Relaxed structures from a DFT study of these cases:
- a 2-atom Cu cluster on monolayer 1T-PtSe2
- a single Cu adatom on monolayer 1T-PtSe2
- a 3-atom Cu cluster on monolayer 1T-PtSe2
- a 4-atom Cu cluster on monolayer 1T-PtSe2
- a 5-atom Cu cluster on monolayer 1T-PtSe2
- a 6-atom Cu cluster on monolayer 1T-PtSe2

They can include metastable forms and reference structures, such as a clean host or a free molecule. Learned potentials proposed many of the starting structures, and made any amorphous part.

A slab (Cu5Pt16Se32), relaxed in rev-vdW-DF2:
53
Lattice="14.8747 0 0 7.4374 12.8819 0 0 0 21.3984" pbc="T T F"
Se 3.719 2.146 2.041
Se 14.88 2.143 2.033
Se 7.435 2.16 2.021
Se 11.155 2.17 2.002
Se 5.62 5.359 2.015
Se 9.322 5.353 1.984
Se 12.996 5.357 2.002
Se 16.718 5.362 2.03
Se 7.465 8.556 2.016
Se 11.144 8.584 2.022
Se 14.853 8.582 2.044
Se 18.575 8.599 2.02
Se 9.297 11.808 2.041
Se 16.729 11.83 2.044
Se 20.45 11.825 2.03
Se 13.023 11.804 2.06
Pt 9.301 3.225 3.343
Pt 13.015 3.221 3.347
Pt 3.725 6.422 3.332
Pt 7.479 6.417 3.35
Pt 11.154 6.435 3.343
Pt 5.597 9.665 3.333
Pt 0.001 0.003 3.367
Pt 3.718 0 3.373
Pt 7.439 0.024 3.379
Pt 11.155 0.038 3.366
Pt 1.857 3.219 3.367
Pt 5.584 3.224 3.36
Pt 14.841 6.423 3.366
Pt 12.996 9.648 3.38
Pt 9.297 9.655 3.361
Pt 16.718 9.671 3.364
Se 1.858 1.074 4.697
Se 5.573 1.086 4.7
Se 9.301 1.107 4.696
Se 13.017 1.088 4.689
Se 3.724 4.304 4.679
Se 7.455 4.285 4.685
Se 11.157 4.294 4.671
Se 14.863 4.286 4.689
Se 5.562 7.523 4.677
Se 9.313 7.504 4.685
Se 12.989 7.494 4.696
Se 16.739 7.495 4.667
Se 7.431 10.725 4.679
Se 11.143 10.733 4.7
Se 14.87 10.738 4.711
Se 18.612 10.74 4.668
Cu 4.73 7.997 6.816
Cu 15.898 10.139 6.762
Cu 17.108 8.069 6.879
Cu 18.296 10.124 6.878
Cu 18.423 8.681 8.743

A slab (Cu6Pt16Se32), relaxed in r2SCAN+rVV10:
54
Lattice="14.7368 0 0 7.3684 12.7624 0 0 0 21.2" pbc="T T F"
Se 3.685 2.123 1.985
Se 7.371 2.126 1.998
Se 11.052 2.073 2.045
Se 14.732 2.124 1.992
Se 5.531 5.321 2.003
Se 16.575 5.32 1.986
Se 9.209 5.383 1.984
Se 12.872 5.369 1.969
Se 7.425 8.474 1.984
Se 11.064 8.515 1.956
Se 14.7 8.501 1.973
Se 18.422 8.511 1.998
Se 9.244 11.654 1.969
Se 12.87 11.671 1.973
Se 16.626 11.726 2.047
Se 20.216 11.725 2.045
Pt 0.012 0.004 3.31
Pt 7.358 0.005 3.318
Pt 1.843 3.191 3.309
Pt 5.524 3.189 3.318
Pt 9.201 3.201 3.314
Pt 12.904 3.199 3.31
Pt 3.682 6.379 3.318
Pt 7.369 6.381 3.343
Pt 11.047 6.423 3.325
Pt 14.729 6.386 3.309
Pt 9.244 9.547 3.325
Pt 5.531 9.559 3.314
Pt 12.869 9.557 3.318
Pt 16.578 9.56 3.318
Pt 11.053 12.753 3.309
Pt 11.053 0 3.445
Se 1.85 1.06 4.629
Se 5.516 1.059 4.638
Se 3.681 4.252 4.637
Se 14.738 4.263 4.63
Se 16.57 7.438 4.638
Se 9.156 1.092 4.703
Se 12.953 1.097 4.698
Se 11.049 4.238 4.654
Se 7.365 4.252 4.651
Se 5.523 7.442 4.651
Se 9.214 7.447 4.672
Se 12.898 7.446 4.654
Se 7.353 10.64 4.654
Se 11.055 10.637 4.654
Se 14.753 10.645 4.654
Se 18.419 10.574 4.703
Cu 16.112 11.425 6.431
Cu 11.08 2.721 6.469
Cu 20.794 11.431 6.469
Cu 9.899 0.694 6.912
Cu 12.256 0.697 6.925
Cu 18.449 11.416 6.913

A slab (Cu6Pt16Se32), relaxed in r2SCAN+rVV10:
54
Lattice="14.7368 0 0 7.3684 12.7624 0 0 0 21.2" pbc="T T F"
Se 9.214 5.28 1.919
Se 7.347 8.523 1.922
Se 11.082 8.521 1.917
Se 3.675 2.141 1.971
Se 7.36 2.126 2.038
Se 14.74 2.127 1.983
Se 13.007 5.243 1.959
Se 5.441 5.281 1.965
Se 16.59 5.317 1.986
Se 14.737 8.511 2.042
Se 18.416 8.518 2.037
Se 12.892 11.71 2.033
Se 16.571 11.704 2.046
Se 20.257 11.703 2.043
Se 9.191 11.792 1.971
Se 11.056 2.124 2.052
Pt 7.369 6.381 3.208
Pt 11.076 6.368 3.195
Pt 9.212 9.565 3.215
Pt 3.667 0.036 3.329
Pt 5.488 3.187 3.335
Pt 16.577 3.193 3.308
Pt 14.772 6.362 3.343
Pt 18.405 6.377 3.349
Pt 5.534 9.569 3.342
Pt 12.889 9.571 3.345
Pt 7.359 0.006 3.37
Pt 11.05 0.001 3.373
Pt 14.729 0.02 3.359
Pt 9.21 3.196 3.354
Pt 12.93 3.163 3.36
Pt 16.577 9.574 3.37
Se 9.236 7.417 4.51
Se 7.353 4.31 4.649
Se 11.046 4.31 4.646
Se 12.84 7.426 4.636
Se 1.836 1.094 4.658
Se 5.507 1.072 4.685
Se 9.205 1.075 4.696
Se 12.896 1.055 4.707
Se 3.657 4.248 4.659
Se 14.768 4.238 4.667
Se 5.609 7.441 4.668
Se 16.583 7.446 4.696
Se 7.416 10.566 4.683
Se 10.998 10.622 4.651
Se 14.722 10.633 4.689
Se 18.43 10.63 4.69
Cu 7.897 5.91 6.327
Cu 7.457 8.387 6.275
Cu 9.778 9.358 6.27
Cu 10.265 5.478 6.544
Cu 11.432 7.599 6.527
Cu 9.279 7.411 7.501

A slab (Cu6Pt16Se32), relaxed in r2SCAN+rVV10:
54
Lattice="14.7368 0 0 7.3684 12.7624 0 0 0 21.2" pbc="T T F"
Se 7.373 8.532 1.932
Se 9.199 11.692 1.942
Se 20.286 11.691 1.931
Se 3.664 2.096 2.016
Se 7.365 2.125 2.011
Se 11.079 2.096 1.997
Se 14.743 2.138 1.996
Se 5.537 5.349 1.999
Se 12.891 5.316 2.03
Se 16.577 5.314 2.028
Se 9.196 5.356 1.999
Se 11.064 8.508 1.996
Se 14.732 8.509 2.028
Se 18.412 8.502 1.986
Se 12.857 11.697 2.016
Se 16.611 11.692 1.997
Pt 5.518 3.198 3.31
Pt 9.22 3.195 3.304
Pt 12.911 3.172 3.341
Pt 16.562 3.172 3.349
Pt 7.365 6.433 3.311
Pt 11.044 6.404 3.342
Pt 18.428 6.405 3.335
Pt 5.532 9.575 3.28
Pt 9.207 9.576 3.288
Pt 12.87 9.567 3.349
Pt 16.603 9.566 3.334
Pt 11.01 12.738 3.332
Pt 18.464 12.734 3.309
Pt 7.371 12.758 3.288
Pt 14.74 12.752 3.31
Pt 14.735 6.38 3.357
Se 12.921 1.037 4.648
Se 5.529 7.482 4.646
Se 9.2 7.481 4.65
Se 7.366 10.634 4.604
Se 18.455 10.62 4.644
Se 1.811 1.042 4.661
Se 5.501 1.048 4.702
Se 9.257 1.037 4.672
Se 11.04 4.246 4.65
Se 14.732 4.25 4.681
Se 3.676 4.27 4.669
Se 7.37 4.306 4.675
Se 12.889 7.443 4.681
Se 16.585 7.448 4.674
Se 11.018 10.619 4.661
Se 14.747 10.624 4.666
Cu 5.224 3.508 6.255
Cu 14.874 12.312 6.285
Cu 9.833 3.535 6.526
Cu 6.302 1.497 6.928
Cu 8.669 1.512 6.95
Cu 7.499 3.542 6.946

A slab (Cu6Pt16Se32), relaxed in r2SCAN+rVV10:
54
Lattice="14.7368 0 0 7.3684 12.7624 0 0 0 21.2" pbc="T T F"
Se 3.684 2.124 1.985
Se 7.374 2.124 1.999
Se 14.732 2.123 1.999
Se 5.53 5.32 1.985
Se 16.576 5.319 1.985
Se 9.222 5.356 1.97
Se 12.883 5.356 1.969
Se 7.407 8.499 1.97
Se 11.053 8.508 1.962
Se 14.7 8.501 1.971
Se 18.42 8.515 2
Se 9.237 11.671 1.97
Se 12.869 11.67 1.971
Se 11.053 2.071 2.056
Se 16.627 11.726 2.057
Se 20.214 11.726 2.056
Pt 0.011 0.004 3.321
Pt 7.357 0.004 3.321
Pt 1.844 3.192 3.313
Pt 5.524 3.192 3.312
Pt 9.202 3.198 3.321
Pt 12.904 3.198 3.32
Pt 3.684 6.379 3.313
Pt 7.375 6.385 3.312
Pt 11.053 6.412 3.313
Pt 14.731 6.385 3.31
Pt 5.529 9.56 3.321
Pt 9.237 9.557 3.313
Pt 12.868 9.557 3.314
Pt 16.576 9.56 3.323
Pt 11.053 12.756 3.31
Pt 11.052 0 3.458
Se 1.853 1.062 4.639
Se 5.515 1.063 4.639
Se 3.685 4.254 4.634
Se 7.364 4.263 4.639
Se 14.741 4.264 4.638
Se 5.532 7.436 4.639
Se 16.573 7.435 4.64
Se 11.052 10.637 4.65
Se 9.15 1.097 4.709
Se 12.955 1.098 4.709
Se 11.053 4.24 4.659
Se 9.21 7.445 4.65
Se 12.896 7.444 4.65
Se 7.356 10.642 4.659
Se 14.748 10.643 4.66
Se 18.42 10.566 4.71
Cu 11.052 2.71 6.474
Cu 16.094 11.407 6.463
Cu 20.775 11.426 6.471
Cu 9.878 0.683 6.925
Cu 12.234 0.69 6.932
Cu 18.434 11.406 6.928

A slab (Cu6Pt16Se32), relaxed in r2SCAN+rVV10:
54
Lattice="14.7368 0 0 7.3684 12.7624 0 0 0 21.2" pbc="T T F"
Se 3.686 2.089 1.915
Se 5.556 5.335 1.928
Se 16.554 5.337 1.922
Se 7.473 2.071 1.956
Se 11.055 2.137 1.993
Se 14.636 2.074 1.959
Se 9.206 5.332 2.049
Se 12.894 5.331 2.044
Se 7.369 8.512 2.043
Se 11.05 8.514 2.049
Se 14.732 8.513 2.035
Se 18.422 8.573 1.974
Se 9.2 11.694 2.04
Se 12.902 11.695 2.038
Se 16.581 11.696 1.978
Se 20.26 11.696 1.979
Pt 5.546 3.181 3.197
Pt 16.564 3.185 3.195
Pt 3.684 6.371 3.227
Pt 3.684 0.004 3.347
Pt 11.052 0 3.302
Pt 9.236 3.18 3.349
Pt 12.873 3.183 3.35
Pt 14.748 6.382 3.348
Pt 16.587 9.586 3.337
Pt 20.252 9.59 3.342
Pt 14.774 12.746 3.338
Pt 22.066 12.749 3.34
Pt 7.357 6.381 3.36
Pt 11.052 6.386 3.375
Pt 9.205 9.575 3.375
Pt 12.897 9.575 3.371
Se 3.687 4.209 4.502
Se 1.833 1.127 4.638
Se 5.532 1.122 4.637
Se 7.304 4.243 4.649
Se 9.24 1.05 4.657
Se 12.865 1.053 4.658
Se 11.054 4.259 4.702
Se 14.813 4.252 4.653
Se 5.467 7.425 4.684
Se 9.2 7.444 4.7
Se 12.907 7.443 4.694
Se 16.635 7.419 4.674
Se 7.354 10.636 4.694
Se 14.75 10.633 4.689
Se 11.052 10.651 4.693
Se 18.417 10.662 4.653
Cu 3.808 6.107 6.157
Cu 16.448 4.703 6.4
Cu 2.47 2.376 6.549
Cu 5.76 4.565 6.456
Cu 4.858 2.304 6.572
Cu 3.707 4.147 7.529

A slab (Cu6Pt16Se32), relaxed in r2SCAN+rVV10:
54
Lattice="14.7368 0 0 7.3684 12.7624 0 0 0 21.2" pbc="T T F"
Se 18.416 8.477 1.934
Se 16.549 11.711 1.935
Se 20.281 11.71 1.925
Se 3.693 2.132 2.042
Se 7.371 2.132 2.04
Se 14.749 2.132 2.027
Se 11.061 2.208 1.97
Se 5.533 5.317 2.039
Se 9.214 5.319 1.975
Se 12.893 5.311 1.982
Se 16.585 5.319 2.043
Se 7.445 8.474 1.97
Se 11.046 8.511 1.983
Se 14.635 8.45 1.958
Se 9.221 11.707 2.028
Se 12.9 11.704 2.045
Pt 16.554 9.557 3.212
Pt 20.261 9.576 3.222
Pt 18.424 12.758 3.224
Pt 9.225 3.221 3.336
Pt 12.899 3.201 3.342
Pt 7.403 6.377 3.336
Pt 11.052 6.381 3.299
Pt 14.704 6.362 3.341
Pt 9.222 9.57 3.344
Pt 12.861 9.553 3.342
Pt 22.101 12.761 3.327
Pt 3.688 0.003 3.366
Pt 1.846 3.193 3.366
Pt 5.535 3.195 3.37
Pt 18.423 6.388 3.358
Pt 14.744 12.76 3.36
Se 18.394 10.617 4.524
Se 16.58 7.494 4.647
Se 14.78 10.612 4.648
Se 9.268 1.047 4.661
Se 12.861 0.996 4.67
Se 1.832 1.058 4.681
Se 5.537 1.063 4.696
Se 14.734 4.247 4.692
Se 3.689 4.264 4.695
Se 7.383 4.263 4.688
Se 11.062 4.28 4.652
Se 9.238 7.439 4.653
Se 12.865 7.427 4.656
Se 5.541 7.503 4.657
Se 7.29 10.642 4.671
Se 11.045 10.638 4.694
Cu 19.719 9.101 6.349
Cu 20.11 11.582 6.305
Cu 17.777 12.516 6.329
Cu 17.363 8.63 6.571
Cu 16.166 10.729 6.564
Cu 18.317 10.57 7.553

A slab (Cu6Pt16Se32), relaxed in PBEsol:
54
Lattice="14.8016 0 0 7.4008 12.8186 0 0 0 21.2933" pbc="T T F"
Se 7.401 2.136 2.041
Se 14.805 2.151 2.04
Se 5.563 5.374 2.044
Se 11.116 8.541 2.042
Se 18.49 8.539 2.026
Se 7.406 8.567 1.968
Se 9.241 11.744 1.979
Se 16.685 11.744 2.043
Se 20.373 11.743 1.968
Se 3.679 2.104 2.06
Se 11.125 2.107 2.051
Se 12.946 5.338 2.088
Se 16.648 5.337 2.079
Se 9.237 5.377 2.052
Se 14.795 8.545 2.08
Se 12.913 11.749 2.061
Pt 5.544 3.212 3.314
Pt 9.259 3.208 3.316
Pt 7.398 6.461 3.328
Pt 5.555 9.617 3.285
Pt 9.248 9.618 3.296
Pt 7.403 12.814 3.295
Pt 11.059 12.794 3.348
Pt 14.805 12.809 3.316
Pt 18.546 12.791 3.327
Pt 12.967 3.185 3.367
Pt 16.636 3.186 3.369
Pt 11.092 6.432 3.368
Pt 14.799 6.408 3.381
Pt 18.509 6.433 3.353
Pt 12.928 9.61 3.37
Pt 16.676 9.608 3.353
Se 1.815 1.043 4.644
Se 12.982 1.037 4.634
Se 3.7 4.284 4.646
Se 11.084 4.261 4.642
Se 5.553 7.52 4.627
Se 9.239 7.52 4.636
Se 7.398 10.681 4.576
Se 11.061 10.665 4.645
Se 14.812 10.679 4.645
Se 18.54 10.664 4.626
Se 9.293 1.046 4.658
Se 5.528 1.056 4.677
Se 7.402 4.318 4.66
Se 14.801 4.267 4.672
Se 12.946 7.479 4.673
Se 16.658 7.481 4.662
Cu 5.254 3.501 6.194
Cu 14.922 12.387 6.223
Cu 9.828 3.525 6.452
Cu 6.318 1.498 6.896
Cu 8.681 1.512 6.922
Cu 7.511 3.541 6.92

A slab (Cu6Pt16Se32), relaxed in rev-vdW-DF2:
54
Lattice="14.8747 0 0 7.4374 12.8819 0 0 0 21.3984" pbc="T T F"
Se 3.701 2.118 2.047
Se 7.434 2.146 2.045
Se 11.181 2.117 2.033
Se 14.88 2.159 2.022
Se 5.588 5.397 2.032
Se 9.282 5.404 2.034
Se 7.441 8.61 1.954
Se 11.168 8.586 2.023
Se 18.584 8.582 2.011
Se 9.285 11.802 1.963
Se 12.981 11.807 2.047
Se 16.765 11.802 2.03
Se 20.474 11.8 1.954
Se 13.011 5.365 2.069
Se 16.731 5.364 2.063
Se 14.87 8.587 2.063
Pt 5.569 3.229 3.347
Pt 9.307 3.226 3.338
Pt 7.434 6.494 3.343
Pt 5.584 9.665 3.304
Pt 9.292 9.666 3.312
Pt 7.439 12.876 3.311
Pt 14.878 12.869 3.347
Pt 18.638 12.853 3.341
Pt 13.032 3.2 3.378
Pt 16.717 3.201 3.382
Pt 14.873 6.44 3.396
Pt 11.146 6.466 3.379
Pt 18.601 6.467 3.369
Pt 12.989 9.656 3.383
Pt 16.76 9.655 3.368
Pt 11.113 12.857 3.36
Se 7.435 10.734 4.627
Se 1.825 1.047 4.689
Se 13.046 1.041 4.68
Se 5.552 1.058 4.724
Se 9.342 1.05 4.7
Se 3.709 4.31 4.698
Se 7.441 4.343 4.703
Se 11.144 4.286 4.686
Se 14.872 4.287 4.718
Se 13.009 7.516 4.719
Se 16.74 7.518 4.711
Se 5.583 7.557 4.676
Se 9.284 7.557 4.681
Se 11.115 10.719 4.69
Se 14.885 10.722 4.696
Se 18.633 10.718 4.675
Cu 5.259 3.542 6.324
Cu 15.007 12.416 6.354
Cu 9.924 3.569 6.593
Cu 6.352 1.506 6.995
Cu 8.748 1.521 7.018
Cu 7.562 3.577 7.016

A slab (Cu6Pt16Se32), relaxed in PBEsol:
54
Lattice="14.8016 0 0 7.4008 12.8186 0 0 0 21.2933" pbc="T T F"
Se 3.702 2.084 1.938
Se 5.584 5.358 1.946
Se 16.621 5.359 1.945
Se 7.515 2.074 2.006
Se 11.101 2.148 2.046
Se 14.689 2.078 2.004
Se 18.5 8.631 2.014
Se 16.65 11.751 2.035
Se 20.351 11.753 2.031
Se 9.252 5.352 2.095
Se 12.949 5.353 2.094
Se 7.399 8.554 2.087
Se 11.101 8.553 2.099
Se 14.803 8.553 2.09
Se 9.237 11.748 2.091
Se 12.965 11.747 2.094
Pt 5.568 3.191 3.185
Pt 16.637 3.192 3.184
Pt 3.701 6.394 3.209
Pt 11.101 0.003 3.322
Pt 3.7 0.004 3.363
Pt 9.276 3.197 3.375
Pt 12.928 3.199 3.374
Pt 7.387 6.406 3.364
Pt 11.101 6.415 3.395
Pt 14.816 6.406 3.363
Pt 9.245 9.617 3.392
Pt 12.956 9.616 3.394
Pt 16.662 9.632 3.364
Pt 20.34 9.635 3.36
Pt 14.839 12.805 3.373
Pt 22.164 12.807 3.368
Se 3.703 4.219 4.465
Se 1.849 1.142 4.616
Se 5.548 1.141 4.618
Se 7.316 4.263 4.623
Se 14.891 4.263 4.625
Se 18.502 10.713 4.646
Se 9.284 1.059 4.656
Se 12.918 1.06 4.653
Se 11.102 4.281 4.697
Se 5.484 7.447 4.653
Se 16.72 7.439 4.656
Se 9.235 7.475 4.683
Se 12.967 7.473 4.683
Se 7.386 10.68 4.685
Se 11.1 10.697 4.682
Se 14.814 10.678 4.69
Cu 3.751 6.207 6.051
Cu 16.498 4.797 6.344
Cu 2.489 2.486 6.45
Cu 5.741 4.718 6.37
Cu 4.878 2.443 6.471
Cu 3.705 4.26 7.457

A slab (Cu6Pt16Se32), relaxed in rev-vdW-DF2:
54
Lattice="14.8747 0 0 7.4374 12.8819 0 0 0 21.3984" pbc="T T F"
Se 3.721 2.111 1.938
Se 5.611 5.384 1.95
Se 16.706 5.389 1.939
Se 7.543 2.09 1.989
Se 14.776 2.092 1.998
Se 11.165 2.155 2.033
Se 18.595 8.654 1.999
Se 16.741 11.807 2.005
Se 20.452 11.803 2.017
Se 9.296 5.379 2.085
Se 13.009 5.375 2.078
Se 7.437 8.591 2.078
Se 11.149 8.591 2.082
Se 14.865 8.597 2.057
Se 9.283 11.801 2.073
Se 13.023 11.804 2.065
Pt 5.597 3.213 3.224
Pt 16.72 3.22 3.221
Pt 3.715 6.431 3.247
Pt 18.595 12.879 3.339
Pt 3.718 0.005 3.376
Pt 9.324 3.208 3.387
Pt 13 3.213 3.395
Pt 7.423 6.44 3.395
Pt 11.155 6.445 3.413
Pt 14.887 6.447 3.373
Pt 9.29 9.663 3.411
Pt 13.016 9.665 3.401
Pt 16.739 9.673 3.363
Pt 20.439 9.676 3.379
Pt 14.913 12.864 3.37
Pt 22.275 12.866 3.381
Se 3.719 4.265 4.52
Se 1.856 1.146 4.663
Se 5.585 1.134 4.657
Se 9.327 1.055 4.695
Se 12.987 1.06 4.703
Se 7.369 4.279 4.674
Se 11.159 4.297 4.744
Se 14.966 4.303 4.684
Se 5.508 7.485 4.706
Se 9.283 7.513 4.739
Se 13.03 7.515 4.727
Se 16.79 7.492 4.679
Se 7.421 10.732 4.735
Se 14.886 10.731 4.72
Se 11.156 10.752 4.727
Se 18.585 10.756 4.688
Cu 3.933 6.091 6.302
Cu 16.653 4.666 6.476
Cu 5.877 4.51 6.572
Cu 4.949 2.231 6.68
Cu 2.527 2.304 6.653
Cu 3.785 4.09 7.631
